Relaxed structures from a DFT study of these cases:
- interstitial H in Mo2C (Pbcn)
- a neutral C vacancy in Mo2C (Pbcn)
- H trapped at a vacancy of C in Mo2C (Pbcn)
- a neutral Mo vacancy in Mo2C (Pbcn)
- H trapped at a vacancy of Mo in Mo2C (Pbcn)
- H migration by the interstitial mechanism in Mo2C (Pbcn)

They can include metastable forms, forms that only their symmetry keeps from distorting, and reference structures, such as a clean host or a free molecule. Many lattices were held, and may come from another functional. Learned potentials proposed many of the starting structures, and made any amorphous part.

A perfect crystal (Mo2C), loosely relaxed in PBEsol with the lattice free:
{"group": "Pbcn", "cell": {"a": 4.708, "b": 6.009, "c": 5.18}, "sites": [["C", "4c", 0, 0.377, 0.25], ["Mo", "8d", 0.2454, 0.122, 0.0798]]}

A perfect crystal (Mo2C), loosely relaxed in RPBE with the lattice free:
{"group": "Pbcn", "cell": {"a": 4.765, "b": 6.087, "c": 5.247}, "sites": [["C", "4c", 0, 0.3767, 0.25], ["Mo", "8d", 0.2462, 0.122, 0.0797]]}

A perfect crystal (Mo2C), loosely relaxed in r2SCAN+rVV10 with the lattice free:
{"group": "Pbcn", "cell": {"a": 4.72, "b": 6.046, "c": 5.206}, "sites": [["C", "4c", 0, 0.3777, 0.25], ["Mo", "8d", 0.2447, 0.1218, 0.0796]]}

A perfect crystal (Mo2C), loosely relaxed in r2SCAN with the lattice free:
{"group": "Pbcn", "cell": {"a": 4.724, "b": 6.053, "c": 5.214}, "sites": [["C", "4c", 0, 0.3775, 0.25], ["Mo", "8d", 0.245, 0.1217, 0.0795]]}

A supercell (48 C, 1 H and 96 Mo atoms), relaxed in r2SCAN:
145
Lattice="0 -6.053 -10.4277 0 -6.053 10.4277 -14.1713 -6.053 0" pbc="T T T"
C -9.446 -9.821 -9.124
C -2.359 -6.793 -9.123
Mo -10.607 -11.365 -8.233
Mo -5.923 -8.336 -8.23
Mo -1.159 -5.313 -8.234
Mo -13.01 -12.847 -7.409
Mo -8.247 -9.822 -7.406
Mo -3.561 -6.794 -7.407
C -11.808 -11.366 -6.518
C -9.446 -8.339 -6.517
C -4.722 -8.338 -6.515
C -2.361 -5.313 -6.518
Mo -10.608 -12.848 -5.629
Mo -10.646 -9.822 -5.628
Mo -5.923 -9.821 -5.626
Mo -5.884 -6.793 -5.627
Mo -1.162 -6.796 -5.629
Mo -12.969 -14.392 -4.801
Mo -13.009 -11.368 -4.803
Mo -8.285 -11.365 -4.801
Mo -12.969 -8.336 -4.805
Mo -8.246 -8.339 -4.801
Mo -3.523 -8.338 -4.799
Mo -3.56 -5.31 -4.798
C -11.808 -12.848 -3.911
C -7.087 -12.845 -3.912
C -14.165 -9.824 -3.917
C -9.447 -9.821 -3.91
C -4.721 -9.82 -3.91
C 0.001 -9.819 -3.91
C -7.087 -6.796 -3.912
C -2.361 -6.794 -3.91
Mo -10.648 -14.393 -3.021
Mo -10.605 -11.369 -3.021
Mo -5.887 -11.362 -3.022
Mo -10.646 -8.339 -3.022
Mo -5.923 -8.34 -3.02
Mo -1.2 -8.337 -3.02
Mo -5.884 -5.314 -3.022
Mo -1.162 -5.309 -3.023
Mo -1.175 -2.273 -3.026
Mo -12.97 -15.871 -2.194
Mo -13.008 -12.848 -2.195
Mo -8.287 -12.845 -2.193
Mo -12.96 -9.83 -2.203
Mo -8.246 -9.819 -2.193
Mo -3.523 -9.819 -2.193
Mo -8.285 -6.794 -2.194
Mo -3.565 -6.79 -2.196
Mo -3.54 -3.77 -2.184
C -9.445 -14.391 -1.304
C -11.806 -11.369 -1.303
C -7.087 -11.361 -1.304
C -2.361 -11.365 -1.304
C -14.114 -8.341 -1.306
C -9.447 -8.338 -1.303
C -4.722 -8.337 -1.304
C 0 -8.337 -1.303
C -7.087 -5.316 -1.304
C -2.361 -5.312 -1.303
H -2.36 -2.252 -1.311
Mo -10.647 -15.872 -0.413
Mo -10.608 -12.848 -0.413
Mo -5.886 -12.837 -0.408
Mo -10.647 -9.82 -0.413
Mo -5.923 -9.818 -0.413
Mo -1.199 -9.82 -0.414
Mo -10.605 -6.793 -0.415
Mo -5.884 -6.794 -0.412
Mo -1.156 -6.79 -0.411
Mo -5.932 -3.777 -0.403
Mo -1.182 -3.77 -0.423
Mo -1.163 -0.752 -0.419
Mo -13.005 -17.415 0.415
Mo -12.969 -14.393 0.413
Mo -8.247 -14.392 0.415
Mo -13.008 -11.367 0.415
Mo -8.286 -11.364 0.414
Mo -3.562 -11.362 0.414
Mo -12.959 -8.34 0.421
Mo -8.245 -8.34 0.414
Mo -3.521 -8.337 0.413
Mo -8.288 -5.315 0.414
Mo -3.559 -5.31 0.416
Mo -3.545 -2.273 0.419
C -11.806 -12.849 1.305
C -7.087 -12.845 1.305
C -14.166 -9.82 1.306
C -9.447 -9.82 1.304
C -4.722 -9.819 1.303
C 0 -9.821 1.302
C -11.806 -6.792 1.305
C -7.085 -6.795 1.305
C -2.361 -6.794 1.302
C -4.728 -3.771 1.31
Mo -10.647 -14.393 2.194
Mo -10.606 -11.366 2.194
Mo -5.884 -11.364 2.195
Mo -10.645 -8.338 2.194
Mo -5.923 -8.339 2.194
Mo -1.199 -8.339 2.191
Mo -5.884 -5.315 2.196
Mo -1.162 -5.31 2.191
Mo -1.203 -2.29 2.194
Mo -12.97 -15.874 3.02
Mo -13.009 -12.846 3.02
Mo -8.286 -12.847 3.02
Mo -12.969 -9.821 3.022
Mo -8.245 -9.82 3.021
Mo -3.522 -9.821 3.019
Mo -8.285 -6.795 3.022
Mo -3.56 -6.796 3.022
Mo -3.521 -3.767 3.02
C -11.807 -11.366 3.91
C -7.086 -11.366 3.911
C -9.446 -8.339 3.91
C -4.721 -8.34 3.911
C 0 -8.338 3.908
C -7.084 -5.312 3.911
C -2.36 -5.313 3.911
C 0 -2.287 3.909
Mo -10.607 -12.847 4.801
Mo -10.648 -9.82 4.8
Mo -5.924 -9.82 4.798
Mo -1.2 -9.82 4.8
Mo -5.882 -6.794 4.802
Mo -1.16 -6.794 4.8
Mo -1.2 -3.768 4.801
Mo -13.009 -11.364 5.626
Mo -8.286 -11.366 5.627
Mo -8.248 -8.338 5.627
Mo -3.519 -8.343 5.627
Mo -3.562 -5.313 5.627
C -11.806 -12.845 6.516
C -9.446 -9.82 6.516
C -4.726 -9.82 6.515
C -2.362 -6.793 6.516
Mo -10.606 -11.365 7.407
Mo -5.933 -8.339 7.399
Mo -1.16 -5.308 7.407
Mo -13.006 -12.837 8.229
Mo -8.246 -9.82 8.233
Mo -3.559 -6.806 8.239
C -11.806 -11.361 9.124
C -4.779 -8.341 9.127

A supercell (47 C and 96 Mo atoms), relaxed in r2SCAN:
143
Lattice="0 -6.053 -10.4277 0 -6.053 10.4277 -14.1713 -6.053 0" pbc="T T T"
C -9.451 -9.821 -9.123
C -2.362 -6.796 -9.124
Mo -10.611 -11.368 -8.232
Mo -5.923 -8.335 -8.235
Mo -1.16 -5.316 -8.24
Mo -13.014 -12.844 -7.411
Mo -8.241 -9.817 -7.412
Mo -3.557 -6.787 -7.394
C -11.822 -11.356 -6.505
C -9.446 -8.341 -6.515
C -4.719 -8.336 -6.517
C -2.336 -5.288 -6.501
Mo -10.628 -12.849 -5.628
Mo -10.659 -9.811 -5.62
Mo -5.919 -9.82 -5.625
Mo -5.888 -6.797 -5.63
Mo -1.156 -6.776 -5.617
Mo -1.17 -3.776 -5.556
Mo -12.978 -14.383 -4.8
Mo -8.286 -11.365 -4.802
Mo -13.043 -11.313 -4.79
Mo -8.246 -8.34 -4.798
Mo -3.517 -8.331 -4.799
Mo -3.563 -5.315 -4.804
Mo -12.974 -8.396 -4.745
C -11.83 -12.822 -3.917
C -7.088 -12.848 -3.913
C -9.447 -9.826 -3.912
C -4.715 -9.819 -3.91
C -0.001 -9.821 -3.911
C -7.085 -6.795 -3.909
C -2.342 -6.769 -3.905
Mo -1.198 -2.342 -3.077
Mo -10.656 -14.384 -3.022
Mo -10.61 -11.368 -3.018
Mo -5.884 -11.364 -3.024
Mo -10.647 -8.343 -3.024
Mo -5.921 -8.34 -3.02
Mo -1.195 -8.33 -3.021
Mo -5.887 -5.312 -3.019
Mo -1.129 -5.259 -3.031
Mo -13.003 -9.83 -2.265
Mo -12.973 -15.876 -2.193
Mo -13.017 -12.829 -2.204
Mo -8.285 -12.85 -2.191
Mo -8.244 -9.819 -2.195
Mo -3.517 -9.822 -2.193
Mo -8.289 -6.793 -2.194
Mo -3.545 -6.796 -2.193
Mo -3.513 -3.758 -2.202
C -14.169 -14.383 -1.304
C -9.454 -14.389 -1.305
C -7.085 -11.362 -1.303
C -2.355 -11.371 -1.301
C -11.837 -11.341 -1.321
C -9.448 -8.339 -1.305
C -4.716 -8.335 -1.306
C -7.088 -5.311 -1.304
C -2.351 -5.303 -1.316
C -0.004 -2.3 -1.337
Mo -10.65 -15.876 -0.415
Mo -10.616 -12.84 -0.427
Mo -5.885 -12.844 -0.414
Mo -10.665 -9.815 -0.428
Mo -5.917 -9.822 -0.415
Mo -1.198 -9.818 -0.41
Mo -10.612 -6.792 -0.413
Mo -5.884 -6.794 -0.413
Mo -1.159 -6.791 -0.411
Mo -5.931 -3.764 -0.41
Mo -1.202 -3.757 -0.433
Mo -1.155 -0.744 -0.412
Mo -13.013 -17.419 0.412
Mo -12.973 -14.394 0.416
Mo -8.25 -14.387 0.414
Mo -13.012 -11.369 0.418
Mo -8.294 -11.365 0.41
Mo -3.562 -11.372 0.409
Mo -12.976 -8.339 0.401
Mo -8.254 -8.341 0.413
Mo -3.521 -8.336 0.413
Mo -8.287 -5.313 0.415
Mo -3.562 -5.315 0.41
Mo -3.522 -2.286 0.409
C -11.811 -12.849 1.303
C -7.086 -12.842 1.303
C -9.461 -9.821 1.298
C -4.712 -9.821 1.309
C 0.001 -9.822 1.316
C -11.814 -6.794 1.301
C -7.086 -6.798 1.303
C -2.358 -6.794 1.305
C -4.722 -3.768 1.302
C -0.002 -3.769 1.29
Mo -10.651 -14.393 2.197
Mo -10.611 -11.372 2.197
Mo -5.879 -11.366 2.196
Mo -10.652 -8.336 2.193
Mo -5.919 -8.342 2.193
Mo -1.196 -8.338 2.205
Mo -5.886 -5.313 2.191
Mo -1.159 -5.313 2.194
Mo -1.2 -2.288 2.19
Mo -12.971 -15.864 3.039
Mo -13.018 -12.851 3.019
Mo -8.287 -12.844 3.02
Mo -12.975 -9.818 3.016
Mo -8.255 -9.822 3.021
Mo -3.508 -9.814 3.034
Mo -8.289 -6.794 3.02
Mo -3.561 -6.792 3.019
Mo -3.523 -3.769 3.021
C -14.168 -14.406 3.944
C -11.818 -11.371 3.907
C -7.088 -11.362 3.909
C -9.457 -8.335 3.912
C -4.724 -8.339 3.912
C -7.085 -5.311 3.91
C -2.358 -5.318 3.914
C -0.004 -2.277 3.91
Mo -10.62 -12.859 4.803
Mo -10.656 -9.822 4.799
Mo -5.929 -9.82 4.801
Mo -5.884 -6.793 4.801
Mo -1.156 -6.81 4.803
Mo -1.2 -3.769 4.799
Mo -13.009 -11.365 5.632
Mo -8.288 -11.364 5.63
Mo -8.252 -8.34 5.626
Mo -3.526 -8.343 5.63
Mo -3.559 -5.315 5.631
C -11.824 -12.869 6.512
C -9.458 -9.819 6.516
C -4.725 -9.826 6.518
C -2.349 -6.816 6.522
Mo -10.614 -11.369 7.402
Mo -5.926 -8.34 7.405
Mo -1.164 -5.312 7.402
Mo -13.017 -12.863 8.231
Mo -8.254 -9.82 8.232
Mo -3.553 -6.806 8.232
C -11.815 -11.371 9.119
C -4.727 -8.341 9.121

A supercell (47 C, 1 H and 96 Mo atoms), relaxed in r2SCAN:
144
Lattice="0 -6.053 -10.4277 0 -6.053 10.4277 -14.1713 -6.053 0" pbc="T T T"
C -9.449 -9.821 -9.124
C -2.362 -6.796 -9.126
Mo -10.609 -11.368 -8.233
Mo -5.923 -8.335 -8.235
Mo -1.159 -5.315 -8.241
Mo -13.013 -12.844 -7.411
Mo -8.241 -9.817 -7.412
Mo -3.559 -6.789 -7.4
C -11.816 -11.357 -6.511
C -9.443 -8.34 -6.517
C -4.72 -8.337 -6.518
C -2.345 -5.297 -6.508
Mo -10.626 -12.849 -5.627
Mo -10.657 -9.812 -5.622
Mo -5.92 -9.82 -5.626
Mo -5.887 -6.796 -5.63
Mo -1.153 -6.775 -5.62
Mo -1.187 -3.769 -5.588
Mo -12.976 -14.384 -4.801
Mo -8.286 -11.365 -4.802
Mo -13.025 -11.324 -4.793
Mo -12.968 -8.377 -4.768
Mo -8.246 -8.339 -4.8
Mo -3.518 -8.333 -4.801
Mo -3.562 -5.314 -4.803
C -11.823 -12.829 -3.912
C -7.087 -12.847 -3.912
C -9.447 -9.824 -3.912
C -4.717 -9.819 -3.91
C 0 -9.819 -3.911
C -7.084 -6.794 -3.91
C -2.348 -6.776 -3.91
H 0 -3.786 -3.911
Mo -1.203 -2.324 -3.054
Mo -10.653 -14.386 -3.021
Mo -10.609 -11.367 -3.018
Mo -5.884 -11.363 -3.023
Mo -10.648 -8.341 -3.023
Mo -5.921 -8.339 -3.019
Mo -1.195 -8.331 -3.022
Mo -5.885 -5.312 -3.02
Mo -1.146 -5.271 -3.029
Mo -12.971 -15.874 -2.193
Mo -13.018 -12.828 -2.202
Mo -8.284 -12.849 -2.192
Mo -12.984 -9.822 -2.234
Mo -8.244 -9.819 -2.196
Mo -3.517 -9.821 -2.194
Mo -8.288 -6.793 -2.195
Mo -3.545 -6.796 -2.195
Mo -3.514 -3.759 -2.2
C -14.168 -14.383 -1.305
C -9.451 -14.39 -1.304
C -11.826 -11.35 -1.314
C -7.085 -11.362 -1.304
C -2.356 -11.369 -1.302
C -9.447 -8.338 -1.305
C -4.716 -8.336 -1.306
C -7.087 -5.311 -1.304
C -2.356 -5.304 -1.311
C -0.003 -2.295 -1.328
Mo -10.648 -15.876 -0.415
Mo -10.612 -12.842 -0.422
Mo -5.884 -12.844 -0.414
Mo -10.663 -9.814 -0.426
Mo -5.918 -9.821 -0.415
Mo -1.198 -9.817 -0.412
Mo -10.611 -6.793 -0.414
Mo -5.883 -6.795 -0.414
Mo -1.158 -6.79 -0.411
Mo -5.93 -3.764 -0.411
Mo -1.198 -3.762 -0.429
Mo -1.155 -0.742 -0.412
Mo -13.011 -17.418 0.413
Mo -12.971 -14.393 0.414
Mo -8.248 -14.388 0.413
Mo -13.012 -11.368 0.419
Mo -8.292 -11.365 0.41
Mo -3.562 -11.371 0.408
Mo -12.975 -8.337 0.405
Mo -8.252 -8.342 0.413
Mo -3.521 -8.337 0.414
Mo -8.286 -5.313 0.414
Mo -3.562 -5.315 0.411
Mo -3.521 -2.287 0.409
C -14.17 -15.874 1.311
C -11.809 -12.849 1.304
C -7.086 -12.842 1.303
C -9.458 -9.822 1.299
C -4.713 -9.822 1.307
C -11.812 -6.794 1.301
C -7.085 -6.798 1.303
C -2.359 -6.794 1.304
C -4.722 -3.768 1.302
C -0.001 -3.768 1.294
Mo -10.65 -14.393 2.196
Mo -10.609 -11.372 2.198
Mo -5.879 -11.365 2.195
Mo -10.65 -8.337 2.192
Mo -5.919 -8.342 2.193
Mo -1.196 -8.337 2.201
Mo -5.885 -5.313 2.192
Mo -1.16 -5.311 2.193
Mo -1.2 -2.286 2.192
Mo -12.973 -15.868 3.035
Mo -13.017 -12.848 3.018
Mo -8.287 -12.844 3.02
Mo -12.973 -9.817 3.017
Mo -8.253 -9.821 3.021
Mo -3.508 -9.814 3.032
Mo -8.288 -6.795 3.02
Mo -3.56 -6.793 3.019
Mo -3.523 -3.769 3.02
C -14.168 -14.401 3.934
C -11.816 -11.369 3.907
C -7.086 -11.362 3.909
C -9.455 -8.336 3.911
C -4.724 -8.338 3.91
C -7.085 -5.311 3.91
C -2.357 -5.316 3.914
C -0.003 -2.277 3.911
Mo -10.623 -12.861 4.801
Mo -10.655 -9.821 4.8
Mo -5.927 -9.819 4.801
Mo -5.883 -6.793 4.8
Mo -1.159 -6.807 4.804
Mo -1.2 -3.767 4.799
Mo -13.007 -11.361 5.632
Mo -8.287 -11.363 5.629
Mo -8.25 -8.339 5.625
Mo -3.523 -8.341 5.628
Mo -3.559 -5.314 5.63
C -11.818 -12.861 6.514
C -9.454 -9.818 6.516
C -4.724 -9.824 6.518
C -2.353 -6.808 6.519
Mo -10.612 -11.367 7.403
Mo -5.926 -8.34 7.405
Mo -1.164 -5.308 7.401
Mo -13.013 -12.86 8.229
Mo -8.251 -9.82 8.232
Mo -3.548 -6.808 8.233
C -11.814 -11.37 9.119
C -4.728 -8.34 9.123

A supercell (47 C, 1 H and 96 Mo atoms), relaxed in r2SCAN:
144
Lattice="0 -6.053 -10.4277 0 -6.053 10.4277 -14.1713 -6.053 0" pbc="T T T"
C -9.45 -9.82 -9.125
C -2.363 -6.794 -9.122
Mo -10.61 -11.366 -8.231
Mo -5.921 -8.333 -8.235
Mo -1.16 -5.314 -8.239
Mo -13.015 -12.844 -7.412
Mo -8.243 -9.82 -7.413
Mo -3.557 -6.786 -7.394
C -11.823 -11.358 -6.508
C -9.439 -8.336 -6.52
C -4.719 -8.335 -6.516
C -2.338 -5.288 -6.501
Mo -10.625 -12.853 -5.629
Mo -10.641 -9.822 -5.635
Mo -5.919 -9.82 -5.625
Mo -5.887 -6.795 -5.63
Mo -1.154 -6.773 -5.617
Mo -1.175 -3.774 -5.559
Mo -12.979 -14.385 -4.799
Mo -8.286 -11.368 -4.804
Mo -13.043 -11.328 -4.796
Mo -12.996 -8.357 -4.758
Mo -8.243 -8.335 -4.802
Mo -3.516 -8.33 -4.799
Mo -3.562 -5.315 -4.803
C -11.827 -12.831 -3.914
C -7.086 -12.848 -3.911
H -12.07 -9.862 -3.92
C -9.429 -9.823 -3.913
C -4.716 -9.818 -3.91
C -0.001 -9.821 -3.909
C -7.083 -6.791 -3.909
C -2.342 -6.769 -3.905
Mo -1.196 -2.342 -3.073
Mo -10.653 -14.388 -3.021
Mo -10.616 -11.367 -3.019
Mo -5.883 -11.364 -3.024
Mo -10.634 -8.329 -3.027
Mo -5.922 -8.34 -3.019
Mo -1.196 -8.331 -3.021
Mo -5.887 -5.311 -3.018
Mo -1.129 -5.257 -3.03
Mo -12.973 -15.877 -2.192
Mo -8.284 -12.85 -2.191
Mo -13.017 -12.835 -2.2
Mo -13.014 -9.839 -2.217
Mo -8.241 -9.821 -2.193
Mo -3.515 -9.82 -2.193
Mo -8.289 -6.793 -2.195
Mo -3.543 -6.795 -2.193
Mo -3.512 -3.757 -2.202
C -9.452 -14.389 -1.305
C -11.828 -11.351 -1.312
C -7.084 -11.363 -1.302
C -2.356 -11.37 -1.3
C -9.444 -8.339 -1.302
C -4.716 -8.334 -1.306
C 0.001 -8.331 -1.303
C -7.087 -5.309 -1.302
C -2.351 -5.303 -1.315
C -0.013 -2.29 -1.328
Mo -10.648 -15.874 -0.415
Mo -10.613 -12.841 -0.42
Mo -5.886 -12.843 -0.414
Mo -10.665 -9.809 -0.423
Mo -5.917 -9.82 -0.415
Mo -1.2 -9.817 -0.409
Mo -10.614 -6.794 -0.414
Mo -5.884 -6.793 -0.414
Mo -1.159 -6.791 -0.41
Mo -5.931 -3.763 -0.409
Mo -1.201 -3.76 -0.428
Mo -1.155 -0.74 -0.407
Mo -13.011 -17.415 0.415
Mo -12.973 -14.392 0.415
Mo -8.248 -14.387 0.413
Mo -13.013 -11.367 0.421
Mo -8.294 -11.365 0.409
Mo -3.563 -11.371 0.41
Mo -12.979 -8.336 0.407
Mo -8.252 -8.34 0.414
Mo -3.52 -8.336 0.413
Mo -8.287 -5.313 0.415
Mo -3.562 -5.313 0.41
Mo -3.523 -2.284 0.41
C -11.81 -12.848 1.304
C -7.085 -12.841 1.303
C -9.459 -9.82 1.298
C -4.712 -9.82 1.309
C 0.001 -9.82 1.315
C -11.812 -6.792 1.302
C -7.084 -6.796 1.303
C -2.361 -6.792 1.305
C -4.722 -3.767 1.302
C -0.004 -3.768 1.296
Mo -10.651 -14.394 2.198
Mo -10.61 -11.369 2.197
Mo -5.879 -11.364 2.196
Mo -10.652 -8.335 2.192
Mo -5.92 -8.342 2.194
Mo -1.198 -8.335 2.201
Mo -5.886 -5.311 2.192
Mo -1.161 -5.311 2.194
Mo -1.202 -2.285 2.194
Mo -12.971 -15.862 3.036
Mo -13.016 -12.85 3.02
Mo -8.286 -12.842 3.019
Mo -12.975 -9.817 3.019
Mo -8.254 -9.821 3.02
Mo -3.507 -9.813 3.034
Mo -8.287 -6.795 3.019
Mo -3.562 -6.791 3.019
Mo -3.524 -3.768 3.022
C -11.816 -11.369 3.908
C -7.086 -11.361 3.909
C -0.006 -8.352 3.934
C -9.455 -8.337 3.911
C -4.724 -8.338 3.912
C -7.083 -5.312 3.911
C -2.361 -5.315 3.914
C -0.005 -2.278 3.911
Mo -10.621 -12.861 4.799
Mo -10.655 -9.821 4.8
Mo -5.928 -9.818 4.802
Mo -5.883 -6.793 4.801
Mo -1.159 -6.808 4.805
Mo -1.2 -3.77 4.8
Mo -13.009 -11.364 5.63
Mo -8.288 -11.363 5.628
Mo -8.25 -8.34 5.625
Mo -3.523 -8.343 5.63
Mo -3.558 -5.315 5.633
C -11.82 -12.86 6.515
C -9.455 -9.819 6.516
C -4.723 -9.825 6.519
C -2.35 -6.813 6.523
Mo -10.61 -11.368 7.406
Mo -5.926 -8.341 7.405
Mo -1.165 -5.31 7.403
Mo -13.012 -12.864 8.234
Mo -8.252 -9.82 8.231
Mo -3.551 -6.806 8.233
C -11.814 -11.369 9.12
C -4.727 -8.34 9.122

A supercell (48 C and 95 Mo atoms), relaxed in r2SCAN:
143
Lattice="0 -6.053 -10.4277 0 -6.053 10.4277 -14.1713 -6.053 0" pbc="T T T"
Mo -12.918 -11.315 -9.979
C -2.306 -6.825 -9.158
C -9.45 -9.819 -9.124
Mo -10.615 -11.359 -8.241
Mo -5.934 -8.341 -8.228
Mo -1.169 -5.378 -8.246
Mo -13.022 -12.844 -7.424
Mo -8.252 -9.825 -7.405
Mo -3.572 -6.779 -7.41
C -11.818 -11.368 -6.524
C -9.454 -8.337 -6.515
C -4.723 -8.337 -6.52
C -2.355 -5.316 -6.53
Mo -10.601 -12.841 -5.625
Mo -10.653 -9.82 -5.627
Mo -5.926 -9.819 -5.633
Mo -5.89 -6.797 -5.629
Mo -1.16 -6.8 -5.623
Mo -12.971 -14.393 -4.791
Mo -13.011 -11.366 -4.801
Mo -8.292 -11.371 -4.801
Mo -12.971 -8.337 -4.798
Mo -8.249 -8.339 -4.801
Mo -3.526 -8.338 -4.796
Mo -3.564 -5.315 -4.807
C -7.083 -12.852 -3.909
C -11.81 -12.847 -3.91
C -9.448 -9.821 -3.909
C -4.723 -9.822 -3.913
C 0 -9.826 -3.908
C -7.083 -6.792 -3.908
C -2.366 -6.792 -3.912
C -0.01 -3.768 -3.916
Mo -10.648 -14.392 -3.018
Mo -10.611 -11.361 -3.017
Mo -5.867 -11.373 -3.019
Mo -10.657 -8.335 -3.023
Mo -5.932 -8.345 -3.017
Mo -1.2 -8.336 -3.026
Mo -5.883 -5.307 -3.021
Mo -1.154 -5.324 -3.02
Mo -1.183 -2.307 -3.003
Mo -12.984 -15.891 -2.186
Mo -13.011 -12.849 -2.19
Mo -8.288 -12.842 -2.195
Mo -12.969 -9.812 -2.205
Mo -8.247 -9.817 -2.192
Mo -3.519 -9.796 -2.199
Mo -8.283 -6.793 -2.189
Mo -3.561 -6.786 -2.191
Mo -3.51 -3.739 -2.183
C -9.445 -14.383 -1.304
C -11.822 -11.358 -1.302
C -7.085 -11.361 -1.303
C -2.329 -11.41 -1.301
C -9.449 -8.34 -1.305
C -4.73 -8.335 -1.305
C -0.007 -8.342 -1.302
C -7.08 -5.305 -1.3
C -2.364 -5.3 -1.307
C -0.072 -2.213 -1.27
Mo -10.649 -15.872 -0.411
Mo -10.617 -12.846 -0.413
Mo -5.89 -12.849 -0.416
Mo -10.664 -9.812 -0.413
Mo -5.927 -9.82 -0.406
Mo -1.219 -9.842 -0.427
Mo -10.602 -6.795 -0.413
Mo -5.883 -6.79 -0.413
Mo -1.167 -6.799 -0.422
Mo -5.921 -3.756 -0.422
Mo -1.191 -3.749 -0.422
Mo -12.979 -8.344 0.348
Mo -12.982 -14.399 0.416
Mo -8.248 -14.393 0.413
Mo -13.021 -11.355 0.418
Mo -8.288 -11.361 0.414
Mo -3.501 -11.397 0.411
Mo -3.514 -8.351 0.409
Mo -8.246 -8.341 0.415
Mo -8.283 -5.312 0.416
Mo -3.564 -5.311 0.413
Mo -3.504 -2.263 0.445
C -11.819 -12.846 1.301
C -7.092 -12.846 1.304
C -0.034 -9.856 1.293
C -9.455 -9.819 1.305
C -4.699 -9.85 1.288
C -11.821 -6.814 1.29
C -7.075 -6.797 1.304
C -2.365 -6.798 1.304
C -4.711 -3.75 1.295
C -0.012 -3.738 1.303
Mo -10.653 -14.389 2.193
Mo -10.613 -11.365 2.195
Mo -5.886 -11.366 2.191
Mo -5.92 -8.35 2.188
Mo -10.647 -8.336 2.195
Mo -1.202 -8.35 2.188
Mo -5.885 -5.304 2.189
Mo -1.155 -5.325 2.195
Mo -1.237 -2.298 2.218
Mo -12.976 -15.873 3.008
Mo -13.016 -12.846 3.019
Mo -8.291 -12.848 3.025
Mo -12.984 -9.817 3.021
Mo -8.247 -9.822 3.022
Mo -3.522 -9.82 3.017
Mo -8.275 -6.804 3.019
Mo -3.566 -6.787 3.017
Mo -3.513 -3.755 3.017
C -11.812 -11.365 3.91
C -7.082 -11.364 3.908
C -14.162 -8.337 3.916
C -9.45 -8.34 3.91
C -4.719 -8.341 3.907
C -0.001 -8.338 3.907
C -7.084 -5.315 3.91
C -2.364 -5.314 3.909
Mo -10.618 -12.852 4.811
Mo -10.648 -9.822 4.802
Mo -5.923 -9.817 4.803
Mo -1.204 -9.822 4.793
Mo -5.882 -6.792 4.799
Mo -1.16 -6.798 4.803
Mo -1.202 -3.774 4.801
Mo -13.014 -11.359 5.625
Mo -8.286 -11.366 5.627
Mo -8.243 -8.341 5.629
Mo -3.515 -8.339 5.63
Mo -3.555 -5.314 5.637
C -11.839 -12.846 6.542
C -9.45 -9.821 6.519
C -4.713 -9.818 6.523
C -2.35 -6.809 6.544
Mo -10.614 -11.361 7.407
Mo -5.927 -8.345 7.414
Mo -1.179 -5.316 7.428
Mo -8.247 -9.816 8.236
Mo -3.6 -6.71 8.225
Mo -13.059 -12.854 8.253
C -11.809 -11.377 9.119
C -4.692 -8.305 9.131
